Relaxed point defects in TiSO5 (Pnma)

Each is one defect in a periodic cell, named by the atoms that it adds and removes. Nearby atoms may have rearranged, and its site needn't be the most stable one. Unless it was free, the lattice is the bulk crystal's, which may come from another functional.

One O vacancy (O39S8Ti8, charge +2), loosely relaxed in r2SCAN:
55
Lattice="-7.2614 -6.4011 0 7.2614 -6.4011 0 0 -6.4011 7.3188" pbc="T T T"
O -5.131 -8.012 0.041
O 2.132 -7.983 0.04
O -2.095 -4.8 0.036
O -0.316 -8.045 0.143
O -0.316 -1.542 0.143
S -6.323 -7.975 0.906
S 0.94 -8.019 0.905
O 2.751 -4.797 1.257
O 1.037 -13.158 1.749
O 1.035 -9.24 1.744
Ti -2.787 -11.201 1.787
O -2.7 -9.171 1.835
O 0.949 -6.843 1.788
O 4.559 -6.827 1.839
Ti 1.05 -4.797 1.786
O 0.943 -2.753 1.786
Ti 0.648 -11.199 1.919
O 4.517 -9.217 1.87
O -2.748 -6.78 1.874
Ti -2.38 -4.799 1.97
O -0.953 -11.199 2.434
O -0.79 -4.8 2.48
S -2.735 -7.996 2.72
S 4.527 -8.005 2.721
O -3.975 -8.026 3.507
O 3.287 -7.979 3.508
O -1.528 -14.415 3.57
O 1.596 -11.196 3.606
O -1.528 -7.986 3.569
O -3.304 -11.197 3.701
O 3.982 -11.196 3.723
O 1.544 -4.795 3.685
S 2.748 -11.198 4.541
S -4.519 -11.199 4.558
O 0.889 -14.393 4.969
O 0.889 -8.008 4.969
Ti 2.538 -14.401 5.399
O -4.514 -12.375 5.41
O 2.717 -12.376 5.381
O -4.514 -10.025 5.414
O 2.717 -10.024 5.386
Ti 2.538 -8 5.4
Ti -1.089 -14.408 5.549
Ti -1.089 -7.991 5.548
O -0.867 -16.426 5.561
O -0.934 -12.377 5.593
O -0.932 -10.021 5.596
O -0.868 -5.972 5.556
O -2.736 -14.43 5.978
O -2.735 -7.968 5.977
S -0.898 -17.602 6.407
S -0.914 -11.2 6.44
O 0.301 -17.603 7.301
O 0.322 -11.202 7.262
O 5.149 -11.202 7.259

One Ti vacancy (O40S8Ti7, charge -4), loosely relaxed in r2SCAN:
55
Lattice="-7.2614 -6.4011 0 7.2614 -6.4011 0 0 -6.4011 7.3188" pbc="T T T"
O -5.156 -8.025 0.066
O -0.32 -8.044 0.073
O 2.106 -7.974 0.066
O -0.32 -1.553 0.073
S 0.897 -8.063 0.964
S -6.364 -7.935 0.964
O -4.267 -4.8 1.084
O 2.671 -4.8 1.412
O 0.935 -13.19 1.779
Ti -2.598 -11.202 1.809
O -2.786 -9.162 1.841
O 0.935 -9.211 1.778
O 0.861 -6.832 1.752
O 4.474 -6.84 1.841
Ti -2.792 -4.801 1.834
Ti 0.925 -4.799 1.824
O 0.862 -2.766 1.75
O 4.587 -9.161 1.921
O -2.675 -6.841 1.923
O -0.82 -4.798 2.266
O -1.129 -11.202 2.551
S -2.731 -8.029 2.743
S 4.53 -7.975 2.742
O -1.526 -14.304 3.596
O -1.525 -8.101 3.597
O -3.944 -8.012 3.582
O 3.318 -7.992 3.582
O -3.374 -11.201 3.82
O 3.924 -11.201 3.775
O 1.442 -4.798 3.834
O 1.484 -11.199 3.907
S -4.581 -11.201 4.634
S 2.7 -11.201 4.624
O 0.925 -14.4 4.987
O 0.925 -8.005 4.988
O -1.02 -16.413 5.415
O -1.018 -5.991 5.413
Ti -1.053 -14.409 5.548
Ti 2.566 -14.373 5.5
O -4.566 -12.388 5.495
O -0.816 -12.386 5.479
O 2.844 -12.392 5.517
O -4.564 -10.015 5.496
O -0.818 -10.017 5.481
O 2.845 -10.011 5.519
Ti -1.053 -7.994 5.549
Ti 2.566 -8.029 5.499
O -2.704 -14.326 6.023
O -2.704 -8.076 6.024
S -0.822 -11.202 6.343
S 6.38 -11.202 6.302
O 0.353 -17.603 6.996
O 0.426 -11.202 7.129
O -2.015 -11.204 7.168
O 5.184 -11.204 7.191

One Ti vacancy (O40S8Ti7, charge -3, atomic moments summing to 1 μB), loosely relaxed in r2SCAN:
55
Lattice="-7.2614 -6.4011 0 7.2614 -6.4011 0 0 -6.4011 7.3188" pbc="T T T"
O -5.156 -8.048 0.063
O -0.322 -8.028 0.085
O 2.105 -7.951 0.063
O -0.322 -1.569 0.086
S -6.361 -7.953 0.961
S 0.9 -8.045 0.961
O -4.285 -4.8 1.153
O 2.66 -4.8 1.387
O 0.863 -6.801 1.747
O 0.863 -2.797 1.746
O 0.949 -13.219 1.791
Ti -2.591 -11.202 1.836
O -2.783 -9.165 1.846
O 0.948 -9.182 1.79
O 4.478 -6.837 1.847
Ti -2.76 -4.801 1.822
Ti 0.944 -4.799 1.821
O 4.603 -9.168 1.91
O -2.659 -6.834 1.911
O -0.844 -4.799 2.266
O -1.093 -11.202 2.51
S -2.728 -8.022 2.743
S 4.534 -7.982 2.743
O -1.524 -14.315 3.598
O -1.525 -8.09 3.599
O -3.947 -7.998 3.568
O 3.315 -8.007 3.568
O 3.948 -11.201 3.743
O -3.377 -11.201 3.793
O 1.448 -4.799 3.798
O 1.501 -11.199 3.871
S -4.583 -11.201 4.621
S 2.714 -11.201 4.592
O 0.917 -14.395 4.99
O 0.917 -8.011 4.991
O -1.029 -16.416 5.448
O -1.028 -5.988 5.447
Ti 2.56 -14.357 5.486
O -4.573 -12.387 5.474
O -0.83 -12.383 5.492
O 2.862 -12.386 5.489
O -4.572 -10.016 5.476
O -0.832 -10.02 5.494
O 2.863 -10.016 5.49
Ti 2.56 -8.046 5.486
Ti -1.063 -14.417 5.561
Ti -1.063 -7.986 5.562
O -2.714 -14.317 6.023
O -2.714 -8.085 6.024
S 6.371 -11.202 6.337
S -0.833 -11.202 6.351
O 0.343 -17.602 7.036
O -2.029 -11.204 7.19
O 0.407 -11.202 7.154
O 5.169 -11.203 7.227

One S vacancy (O40S7Ti8, charge -6), loosely relaxed in r2SCAN:
55
Lattice="-7.2614 -6.4011 0 7.2614 -6.4011 0 0 -6.4011 7.3188" pbc="T T T"
O -0.294 -8.144 0.153
O -5.128 -8.018 0.164
O 2.132 -7.98 0.162
O -0.294 -1.453 0.153
S -6.359 -7.96 0.981
S 0.902 -8.039 0.98
O 2.61 -4.8 1.413
Ti -2.637 -11.204 1.476
O 2.86 -11.204 1.472
Ti 0.842 -11.201 1.568
O -2.894 -9.145 1.712
O 4.365 -6.859 1.716
O 0.822 -6.838 1.811
O 0.822 -2.76 1.811
O 1.005 -13.242 1.903
O 1.006 -9.159 1.9
Ti -2.699 -4.803 1.93
Ti 0.921 -4.799 1.877
O 4.643 -9.166 1.986
O -2.613 -6.838 1.99
O -0.918 -11.203 2.208
O -0.882 -4.798 2.35
S -2.737 -8.107 2.71
S 4.522 -7.9 2.71
O -1.554 -14.035 3.511
O -1.554 -8.378 3.512
O -3.961 -8.039 3.543
O 3.299 -7.968 3.545
O -3.35 -11.203 3.811
O 1.547 -11.197 3.84
O 1.482 -4.797 3.82
O 3.976 -11.201 3.854
S -4.542 -11.201 4.632
S 2.735 -11.2 4.66
O -0.969 -16.229 5.011
O 0.983 -14.333 5.041
O 0.983 -8.074 5.044
O -0.968 -6.179 4.997
Ti -0.913 -14.65 5.42
Ti -0.913 -7.754 5.42
Ti 2.725 -14.397 5.536
O -4.558 -12.376 5.505
O 2.773 -12.373 5.532
O -4.554 -10.028 5.507
O 2.777 -10.03 5.536
Ti 2.725 -8.006 5.538
O -0.915 -12.385 5.616
O -0.921 -10.019 5.617
O -2.776 -14.386 5.978
O -2.776 -8.014 5.976
S -0.914 -11.202 6.426
O 4.892 -11.209 7.177
O 0.637 -17.604 7.252
O -2.115 -11.206 7.311
O 0.326 -11.2 7.266

One S vacancy (O40S7Ti8, charge -5, atomic moments summing to 0.8 μB), loosely relaxed in r2SCAN:
55
Lattice="-7.2614 -6.4011 0 7.2614 -6.4011 0 0 -6.4011 7.3188" pbc="T T T"
O -0.302 -8.104 0.183
O -5.128 -8.01 0.168
O 2.13 -7.98 0.171
O -0.3 -1.486 0.174
S -6.356 -7.964 0.989
S 0.906 -8.03 0.995
O 2.637 -4.805 1.315
O 2.869 -11.203 1.42
Ti 0.909 -11.199 1.508
Ti -2.718 -11.202 1.63
O -2.891 -9.151 1.755
O 4.385 -6.851 1.761
O 0.855 -6.84 1.847
O 0.857 -2.756 1.836
O 0.993 -13.224 1.893
O 0.997 -9.175 1.894
Ti -2.7 -4.804 1.912
Ti 0.902 -4.798 1.855
O -0.969 -11.197 2.044
O 4.642 -9.174 1.963
O -2.612 -6.833 1.977
O -0.854 -4.794 2.344
S -2.737 -8.082 2.73
S 4.529 -7.93 2.727
O -1.543 -14.1 3.533
O -1.55 -8.335 3.532
O 3.303 -8.002 3.549
O -3.963 -8.005 3.552
O -3.333 -11.199 3.77
O 1.543 -11.196 3.788
O 3.97 -11.199 3.821
O 1.515 -4.795 3.772
S -4.528 -11.2 4.609
S 2.721 -11.2 4.623
O 0.973 -14.364 5.058
O 0.973 -8.049 5.057
O -0.989 -6.147 5.106
O -0.985 -16.272 5.163
Ti -0.918 -14.661 5.467
Ti 2.722 -14.386 5.544
O -4.522 -12.375 5.465
O 2.756 -12.369 5.499
O -4.519 -10.028 5.47
O 2.76 -10.033 5.504
Ti 2.721 -8.017 5.542
Ti -0.92 -7.746 5.455
O -0.914 -12.385 5.605
O -0.92 -10.02 5.608
O -2.782 -14.379 6.004
O -2.783 -8.021 6.005
S -0.911 -11.204 6.416
O 0.698 -17.605 7.198
O 4.762 -11.193 7.19
O -2.105 -11.208 7.312
O 0.329 -11.203 7.261

One interstitial O atom (O41S8Ti8, charge -2), loosely relaxed in r2SCAN:
57
Lattice="-7.2614 -6.4011 0 7.2614 -6.4011 0 0 -6.4011 7.3188" pbc="T T T"
O -0.357 -1.587 0.053
O 2.224 -8.131 0.259
O -1.712 -6.585 0.312
O -0.178 -8.546 0.366
S 0.882 -1.676 0.841
O 2.8 -11.254 1.144
S 1.021 -8.208 1.13
O 2.69 -4.896 1.309
Ti -2.412 -5.242 1.396
O 0.958 -13.316 1.726
Ti 1.187 -11.308 1.718
Ti 1.034 -4.874 1.741
O 0.828 -2.86 1.702
O 0.876 -6.931 1.818
Ti -2.517 -11.259 1.906
O -2.84 -9.206 1.886
O 4.676 -9.155 1.869
O 4.574 -6.782 1.941
O 1.207 -9.281 2.104
O -3.336 -6.883 2.168
O -0.918 -4.967 2.224
O -0.858 -11.172 2.303
S -2.991 -8.115 2.841
S 4.654 -8.04 2.769
O 3.325 -8.036 3.505
O 1.609 -11.51 3.618
O -1.711 -7.948 3.566
O -1.502 -14.348 3.686
O 4.009 -11.119 3.708
O -4.126 -8.399 3.731
O 1.496 -4.864 3.704
O -3.347 -11.072 3.807
S 2.809 -11.284 4.48
S -4.582 -11.208 4.602
O 0.883 -7.826 4.884
O 2.532 -10.108 5.317
O -0.601 -9.853 5.279
Ti 2.548 -8.084 5.275
O 0.796 -14.184 5.4
O -4.483 -12.416 5.412
O 2.904 -12.449 5.384
O -1.047 -12.155 5.356
O -4.744 -10.085 5.526
Ti -1.096 -7.895 5.471
O -0.982 -5.919 5.524
O -0.89 -16.355 5.608
Ti 2.471 -14.415 5.608
O -2.886 -14.577 5.979
O -2.713 -8.053 6.007
Ti -1.261 -14.02 6.182
S -0.82 -10.969 6.2
S -0.913 -17.542 6.404
O 0.376 -11.183 7.046
O -1.99 -10.609 7.028
O 0.33 -17.676 7.216
O -5.2 -14.539 7.295
O 5.151 -11.169 7.288

One interstitial O atom (O41S8Ti8, charge -1, atomic moments summing to 0.8 μB), loosely relaxed in r2SCAN:
57
Lattice="-7.2614 -6.4011 0 7.2614 -6.4011 0 0 -6.4011 7.3188" pbc="T T T"
O 5.138 -4.811 0.006
O -0.386 -1.564 0.045
O 2.27 -8.128 0.228
O -1.798 -6.713 0.201
O -0.134 -8.476 0.313
S 0.844 -1.661 0.844
O 2.783 -11.236 1.143
S 1.064 -8.18 1.095
O 2.711 -4.886 1.31
Ti -2.5 -5.269 1.354
O 0.924 -13.304 1.732
Ti 1.164 -11.284 1.744
Ti 1.061 -4.867 1.721
O 0.79 -2.856 1.691
O 0.942 -6.909 1.797
O -2.818 -9.22 1.883
Ti -2.503 -11.257 1.951
O 4.82 -9.147 1.991
O 1.206 -9.26 2.068
O -3.358 -6.909 2.113
O 4.648 -6.786 2.064
O -0.965 -5.109 2.099
O -0.84 -11.137 2.326
S -2.987 -8.121 2.821
S 4.692 -8.038 2.88
O 1.605 -11.461 3.634
O 3.355 -8.072 3.571
O -1.721 -7.913 3.556
O 4.016 -11.133 3.691
O -4.121 -8.405 3.71
O 1.482 -4.838 3.687
O -3.355 -11.082 3.825
O -1.497 -14.33 3.867
S 2.824 -11.277 4.48
S -4.605 -11.206 4.599
O 0.85 -7.845 4.846
O 0.816 -14.214 5.338
O -0.987 -12.168 5.336
O 2.592 -10.095 5.335
O -0.626 -9.844 5.289
Ti 2.476 -8.077 5.302
O -4.54 -12.422 5.403
O 2.904 -12.448 5.375
O -4.757 -10.087 5.526
Ti -1.122 -7.878 5.467
O -0.981 -5.891 5.526
Ti 2.498 -14.422 5.579
O -0.968 -16.327 5.65
Ti -1.144 -14.099 6.011
O -2.731 -8.061 5.999
O -2.879 -14.484 6.098
S -0.813 -10.979 6.188
S -0.938 -17.536 6.435
O 0.371 -11.182 7.048
O -2.015 -10.679 7.004
O 0.316 -17.633 7.224
O -5.234 -14.521 7.292

One interstitial Ti atom (O40S8Ti9, charge +4), loosely relaxed in r2SCAN:
57
Lattice="-7.2614 -6.4011 0 7.2614 -6.4011 0 0 -6.4011 7.3188" pbc="T T T"
Ti -3.616 -9.561 0.028
O -5.139 -8.193 0.075
O 2.127 -8.074 0.074
O -0.313 -7.958 0.139
O -0.312 -1.598 0.124
S 0.932 -7.992 0.945
S 0.868 -1.632 0.984
O 2.931 -4.473 1.154
O 2.733 -11.133 1.405
O 1.022 -13.206 1.73
Ti 0.953 -11.145 1.849
O 0.886 -9.159 1.828
O -2.67 -9.087 1.813
O 1.042 -6.796 1.771
Ti -2.786 -4.755 1.84
O 4.648 -9.173 1.912
O 4.428 -6.833 1.929
O -2.768 -6.744 1.948
Ti 0.774 -4.817 1.875
O 0.854 -2.771 1.88
Ti -2.602 -11.333 2.045
O -0.867 -4.846 2.349
O -0.879 -11.251 2.351
S 4.524 -8.028 2.79
S -2.739 -7.938 2.778
O -3.974 -8.052 3.565
O 3.257 -8.115 3.552
O -1.536 -7.993 3.615
O -1.583 -14.309 3.68
O 1.568 -4.865 3.712
O 1.485 -11.161 3.789
O -3.27 -11.084 3.833
O 3.926 -11.091 3.82
S -4.544 -11.16 4.602
S 2.697 -11.211 4.614
O 0.838 -7.892 4.958
O 0.832 -14.316 5.055
Ti 2.487 -7.862 5.314
O 2.737 -12.404 5.448
O -0.798 -16.4 5.467
Ti -0.875 -14.35 5.543
Ti 2.642 -14.408 5.511
O -4.446 -12.356 5.459
O -4.645 -10.001 5.469
O -1.069 -12.374 5.619
O 2.635 -10.051 5.578
O -0.905 -10.005 5.566
Ti -1.09 -8.011 5.567
O -1.019 -5.959 5.652
O -2.785 -8.021 5.998
O -2.803 -14.738 6.234
S -0.863 -17.523 6.382
S -0.964 -11.171 6.447
O 0.316 -17.565 7.252
O 0.279 -11.217 7.258
O -2.163 -11.093 7.305
O 5.148 -10.937 7.266

One interstitial Ti atom (O40S8Ti9, charge +5, atomic moments summing to 0.8 μB), loosely relaxed in r2SCAN:
57
Lattice="-7.2614 -6.4011 0 7.2614 -6.4011 0 0 -6.4011 7.3188" pbc="T T T"
O -5.134 -8.187 0.017
O 2.125 -8.053 0.094
O -0.311 -7.948 0.113
O -0.301 -1.626 0.116
S 0.914 -7.993 0.947
S 0.893 -1.647 0.956
O 2.813 -4.523 1.174
O 2.741 -11.125 1.374
O 1.042 -13.226 1.71
Ti 1.04 -11.155 1.837
O 0.86 -9.166 1.819
O -2.814 -9.142 1.829
O 1.013 -6.798 1.788
Ti -2.743 -4.751 1.846
O 0.922 -2.8 1.846
O 4.633 -9.164 1.883
O -2.803 -6.779 1.924
O 4.452 -6.805 1.919
Ti 0.733 -4.841 1.91
Ti -2.484 -11.312 2.113
O -0.919 -4.848 2.398
O -0.835 -11.266 2.469
S 4.527 -8.015 2.764
S -2.796 -7.944 2.791
O 3.256 -8.094 3.525
O -4.016 -8.029 3.592
O -1.578 -8.047 3.593
O -1.583 -14.324 3.662
O 1.558 -4.825 3.714
O 1.52 -11.162 3.79
O 3.954 -11.109 3.815
O -3.28 -11.07 3.853
S 2.729 -11.212 4.617
S -4.554 -11.142 4.615
O 0.788 -7.871 4.882
O 0.874 -14.31 5.008
Ti 2.425 -7.844 5.25
O -0.833 -16.399 5.496
Ti -0.787 -14.335 5.48
O -4.484 -12.356 5.453
O 2.762 -12.386 5.479
O -4.653 -9.995 5.497
Ti 2.689 -14.403 5.56
O -1.041 -12.374 5.601
O -0.897 -10.01 5.584
O 2.681 -10.028 5.567
Ti -1.082 -8.035 5.562
O -1.067 -5.964 5.676
O -2.776 -8.037 6.019
O -2.793 -14.674 6.233
S -0.878 -17.532 6.399
S -0.954 -11.188 6.453
O 0.287 -17.583 7.277
Ti -3.521 -15.853 7.262
O 0.271 -11.234 7.287
O -2.161 -11.131 7.306
O 5.122 -10.919 7.316

One interstitial Ti atom (O40S8Ti9, charge +3, atomic moments summing to 0.9 μB), loosely relaxed in r2SCAN:
57
Lattice="-7.2614 -6.4011 0 7.2614 -6.4011 0 0 -6.4011 7.3188" pbc="T T T"
Ti -3.619 -9.575 0.03
O -5.164 -8.143 0.107
O 2.13 -8.07 0.081
O -0.313 -7.949 0.146
O -0.33 -1.574 0.14
S 0.932 -7.987 0.948
S -6.403 -8.009 0.995
O 2.857 -4.491 1.195
O 2.74 -11.128 1.409
O 0.981 -13.189 1.766
Ti 0.922 -11.153 1.847
O 0.888 -9.156 1.826
O -2.652 -9.089 1.834
O 1.045 -6.793 1.776
Ti -2.788 -4.738 1.834
O 4.648 -9.155 1.917
O 4.442 -6.81 1.913
Ti 0.804 -4.803 1.875
O 0.829 -2.749 1.89
Ti -2.634 -11.268 2.002
O -2.765 -6.743 1.954
O -0.878 -11.213 2.338
O -0.857 -4.833 2.327
S 4.525 -7.994 2.78
S -2.732 -7.935 2.785
O -3.97 -8.052 3.568
O 3.267 -8.079 3.551
O -1.529 -7.979 3.622
O -1.573 -14.286 3.668
O 1.552 -4.875 3.731
O 1.486 -11.175 3.78
O -3.284 -11.104 3.83
O 3.932 -11.104 3.812
S -4.544 -11.182 4.609
S 2.699 -11.221 4.603
O 0.849 -7.939 4.994
O 0.83 -14.341 5.075
O 2.739 -12.412 5.435
Ti 2.514 -7.905 5.352
O -0.793 -16.417 5.47
Ti -0.921 -14.362 5.547
Ti 2.629 -14.425 5.509
O -4.454 -12.369 5.47
O -4.64 -10.016 5.473
O -1.054 -12.374 5.611
O 2.64 -10.059 5.555
O -0.902 -10.009 5.563
Ti -1.075 -8.008 5.57
O -0.97 -5.977 5.605
O -2.782 -8.025 5.99
O -2.771 -14.701 6.203
S -0.859 -17.554 6.37
S -0.954 -11.174 6.442
O 0.325 -17.592 7.241
O 0.288 -11.216 7.25
O 5.161 -11.013 7.236
O -2.157 -11.099 7.295

One interstitial S atom (O40S9Ti8, charge +6), loosely relaxed in r2SCAN:
57
Lattice="-7.2614 -6.4011 0 7.2614 -6.4011 0 0 -6.4011 7.3188" pbc="T T T"
O 0.254 -4.781 0.003
O -5.108 -7.833 0.074
O 5.361 -4.781 0.05
O -0.268 -1.699 0.084
O -0.325 -8.004 0.169
O 2.932 -5.422 0.655
S -6.306 -7.996 0.91
S 0.789 -7.924 1.067
O 2.79 -11.345 1.435
O 1.189 -9.127 1.706
O 1.117 -2.796 1.739
O 0.811 -13.247 1.819
Ti 1.05 -11.316 1.758
Ti -2.727 -4.798 1.798
O -2.744 -9.2 1.93
O 4.425 -9.192 1.908
O -2.473 -6.812 1.905
O 0.872 -6.759 1.898
Ti 0.662 -4.682 1.934
Ti -2.317 -11.177 1.971
O 4.699 -6.821 1.983
O -0.721 -11.038 2.481
O -0.925 -4.632 2.49
S -2.719 -7.979 2.735
S 4.539 -8.026 2.79
O -4.079 -7.82 3.358
O 3.309 -7.942 3.619
O 1.632 -4.761 3.637
O -1.535 -14.569 3.66
O -3.225 -11.298 3.737
O 1.513 -11.114 3.797
O -1.723 -8.072 3.813
O 3.957 -11.285 3.924
S -4.457 -11.22 4.513
S 2.706 -11.029 4.594
O 0.761 -14.515 4.717
O 0.938 -8.075 4.941
Ti 2.381 -14.575 5.03
O -4.405 -9.987 5.345
O -4.558 -12.336 5.45
Ti -1.075 -14.429 5.515
Ti -0.667 -8.018 5.467
Ti 2.774 -7.873 5.526
O -0.805 -16.422 5.589
O -0.889 -12.403 5.594
O 2.409 -12.415 5.594
O -1.014 -10.012 5.61
O 2.74 -9.998 5.588
O -0.775 -5.998 5.594
O -2.75 -14.42 6.049
S -0.753 -17.605 6.431
S -0.948 -11.211 6.437
O 4.282 -13.506 6.601
S 3.095 -12.84 6.996
O 0.511 -17.593 7.228
O 2.113 -14.067 7.224
O -2.168 -11.255 7.293

O in place of one Ti atom (O41S8Ti7, charge +2, atomic moments summing to 1.6 μB), loosely relaxed in r2SCAN:
56
Lattice="-7.2614 -6.4011 0 7.2614 -6.4011 0 0 -6.4011 7.3188" pbc="T T T"
O 5.341 -4.817 0.04
O 2.152 -8.15 0.11
O -0.289 -8.109 0.085
O -5.193 -7.991 0.059
O -2.139 -4.781 0.062
O -0.372 -1.57 0.062
O 2.589 -10.923 0.935
S 0.924 -8.009 0.91
S -6.408 -7.94 0.92
O 2.709 -4.783 1.203
O 1.577 -10.848 1.559
Ti -2.865 -11.217 1.672
O 0.921 -6.763 1.673
O 0.838 -2.824 1.705
O 0.853 -13.242 1.814
O 4.569 -6.82 1.833
Ti 0.958 -4.722 1.782
O -2.646 -9.218 1.865
O 4.577 -9.203 1.9
O -2.738 -6.834 1.861
O 0.912 -9.043 1.991
Ti -2.469 -4.818 2.001
O -0.844 -4.851 2.484
O -0.918 -11.345 2.718
S -2.712 -8.023 2.726
S 4.54 -7.991 2.735
O -3.95 -8.054 3.534
O 3.314 -7.985 3.532
O -1.506 -14.346 3.573
O -3.31 -11.236 3.631
O 3.759 -11.238 3.62
O -1.512 -8.001 3.58
O 1.538 -4.838 3.67
O 1.368 -11.192 4.044
S -4.503 -11.235 4.519
S 2.648 -11.216 4.646
O 0.904 -14.411 5.024
O 0.864 -8.047 4.997
O -1.218 -16.391 5.432
Ti -0.807 -14.43 5.431
O -4.47 -12.418 5.372
O -4.485 -10.05 5.361
O -1.133 -5.976 5.417
Ti 2.775 -14.401 5.478
O 2.875 -12.41 5.508
O 2.918 -10.015 5.496
Ti 2.557 -8.061 5.467
Ti -0.987 -7.973 5.522
O -1.079 -12.425 5.629
O -1.017 -10.058 5.559
O -2.753 -8.078 5.987
O -2.747 -14.383 6.073
S 6.38 -11.183 6.251
S -0.985 -11.212 6.438
O 0.431 -17.539 6.777
O 0.272 -11.225 7.224

O in place of one Ti atom (O41S8Ti7, charge +4), loosely relaxed in r2SCAN:
56
Lattice="-7.2614 -6.4011 0 7.2614 -6.4011 0 0 -6.4011 7.3188" pbc="T T T"
O -2.17 -4.745 0.039
O 0.241 -4.617 0.013
O -0.374 -1.767 0.04
O -5.154 -8.043 0.117
O -0.285 -8.18 0.199
O 2.161 -8.084 0.179
S 0.845 -1.733 0.805
S 0.939 -7.945 0.952
O -0.266 -12.309 1.18
O 2.493 -10.69 1.293
O 2.646 -4.73 1.257
O 0.76 -13.07 1.639
Ti -2.997 -11.179 1.74
O 0.863 -6.681 1.689
O 1.445 -10.543 1.838
O -2.672 -9.209 1.822
O -2.795 -6.793 1.826
O 4.605 -9.158 1.898
O 4.592 -6.757 1.905
Ti -2.508 -4.79 1.93
Ti 0.867 -4.736 1.911
O 0.874 -2.691 1.898
O 0.991 -8.871 2.184
O -0.903 -4.798 2.522
S -2.745 -8.002 2.675
S 4.592 -7.963 2.76
O -3.964 -8.053 3.502
O -1.507 -7.965 3.475
O -1.461 -14.353 3.598
O 3.696 -11.182 3.586
O 3.346 -7.974 3.555
O -3.336 -11.172 3.674
O 1.51 -4.807 3.727
O 1.328 -11.244 3.812
S -4.522 -11.208 4.577
S 2.587 -11.195 4.58
O 0.874 -14.401 5.042
O 0.87 -8.008 4.997
Ti -0.805 -8.085 5.307
O -4.495 -12.389 5.414
O 2.685 -12.396 5.409
O -4.538 -10.042 5.441
O 2.708 -10.035 5.439
Ti -0.775 -14.403 5.492
Ti 2.845 -14.433 5.489
O -1.039 -10.079 5.513
Ti 2.888 -8.013 5.489
O -1.068 -6.046 5.478
O -0.782 -16.495 5.586
O -0.917 -12.421 5.747
O -2.767 -7.992 5.941
O -2.742 -14.487 5.994
S 6.233 -11.294 6.332
S -0.96 -11.168 6.47
O 5.09 -11.208 7.239
O 0.242 -17.828 7.284

O in place of one Ti atom (O41S8Ti7, charge -2, atomic moments summing to 1.7 μB), relaxed in r2SCAN:
56
Lattice="-7.2614 -6.4011 0 7.2614 -6.4011 0 0 -6.4011 7.3188" pbc="T T T"
O -2.003 -4.803 0.045
O -5.194 -7.987 0.095
O -0.368 -8.047 0.087
O 2.067 -8.012 0.095
O -0.367 -1.523 0.09
O -4.404 -4.802 0.789
S -6.417 -7.979 0.964
S 0.843 -8.017 0.964
O 2.745 -4.795 1.265
O 1.896 -11.201 1.555
O 0.806 -6.723 1.676
Ti 1.139 -4.799 1.732
O 0.789 -2.88 1.661
O 0.864 -13.339 1.912
Ti -2.436 -11.203 1.859
O 4.522 -9.212 1.906
O -2.755 -9.145 1.854
O 0.848 -9.071 1.897
O 4.497 -6.857 1.854
O -2.742 -6.791 1.911
Ti -2.439 -4.801 2.002
O -0.947 -11.208 2.508
O -0.862 -4.804 2.517
S -2.756 -8.003 2.748
S 4.502 -8.002 2.746
O -1.554 -14.387 3.597
O -3.98 -8.003 3.562
O -1.552 -8.014 3.6
O 3.279 -8.008 3.56
O 3.778 -11.199 3.666
O 1.531 -4.795 3.706
O -3.308 -11.198 3.77
O 1.376 -11.198 4.065
S -4.529 -11.199 4.573
S 2.653 -11.2 4.668
O 0.892 -14.35 5.02
O 0.892 -8.05 5.02
O -1.064 -16.414 5.399
O -4.552 -12.385 5.426
O -4.551 -10.017 5.431
O -1.064 -5.982 5.396
Ti 2.54 -14.362 5.498
O -0.971 -12.375 5.544
O 2.897 -12.39 5.526
O 2.897 -10.012 5.53
Ti 2.54 -8.04 5.498
Ti -1.101 -14.426 5.561
O -0.962 -10.018 5.56
Ti -1.1 -7.97 5.563
O -2.748 -14.333 6.036
O -2.748 -8.064 6.038
S 6.379 -11.199 6.278
S -0.876 -11.202 6.395
O 0.394 -17.6 6.898
O 0.398 -11.214 7.125
O 5.242 -11.2 7.236

O in place of one Ti atom (O41S8Ti7, charge -4), loosely relaxed in r2SCAN:
56
Lattice="-7.2614 -6.4011 0 7.2614 -6.4011 0 0 -6.4011 7.3188" pbc="T T T"
O -2.007 -4.793 0.001
O -0.352 -8.144 0.096
O 2.073 -8.046 0.083
O -5.191 -7.94 0.077
O -0.356 -1.51 0.085
O 2.203 -11.164 0.436
S 0.869 -8.091 0.98
S -6.397 -7.91 0.972
O 3.125 -11.19 1.355
O 2.678 -4.804 1.357
Ti -2.57 -11.196 1.736
O 0.812 -6.802 1.682
O 0.848 -2.782 1.703
O 0.876 -13.212 1.848
O -2.847 -9.16 1.822
O 4.441 -6.83 1.834
Ti 0.984 -4.797 1.786
O 0.913 -9.166 1.883
O 4.696 -9.145 1.995
O -2.557 -6.847 2
Ti -2.585 -4.797 2.114
O -1.072 -11.178 2.401
O -0.757 -4.783 2.416
S -2.732 -8.061 2.766
S 4.537 -7.936 2.77
O -1.55 -14.161 3.648
O -1.558 -8.259 3.639
O -3.96 -7.974 3.577
O 3.305 -8.011 3.577
O -3.314 -11.196 3.747
O 1.502 -4.815 3.779
O 1.504 -11.209 3.864
O 3.952 -11.186 3.957
S -4.519 -11.202 4.569
S 2.65 -11.198 4.69
O 0.874 -14.446 5.017
O 0.872 -7.945 5.013
O 6.085 -10.012 5.288
O -1.228 -6.013 5.266
O -4.487 -12.391 5.423
O -4.507 -10.007 5.412
Ti 2.527 -14.396 5.503
O -0.893 -10.034 5.542
Ti 2.525 -7.997 5.499
Ti -1.103 -14.42 5.583
O -0.882 -12.393 5.576
O 2.728 -12.393 5.58
O 2.71 -10.002 5.579
Ti -1.108 -8.009 5.574
O -2.755 -14.359 6.063
S 6.214 -11.224 6.14
O -2.758 -8.071 6.062
S -0.868 -11.201 6.425
O 0.204 -17.665 6.786
O 5.061 -11.206 7.092
O 0.416 -11.182 7.152
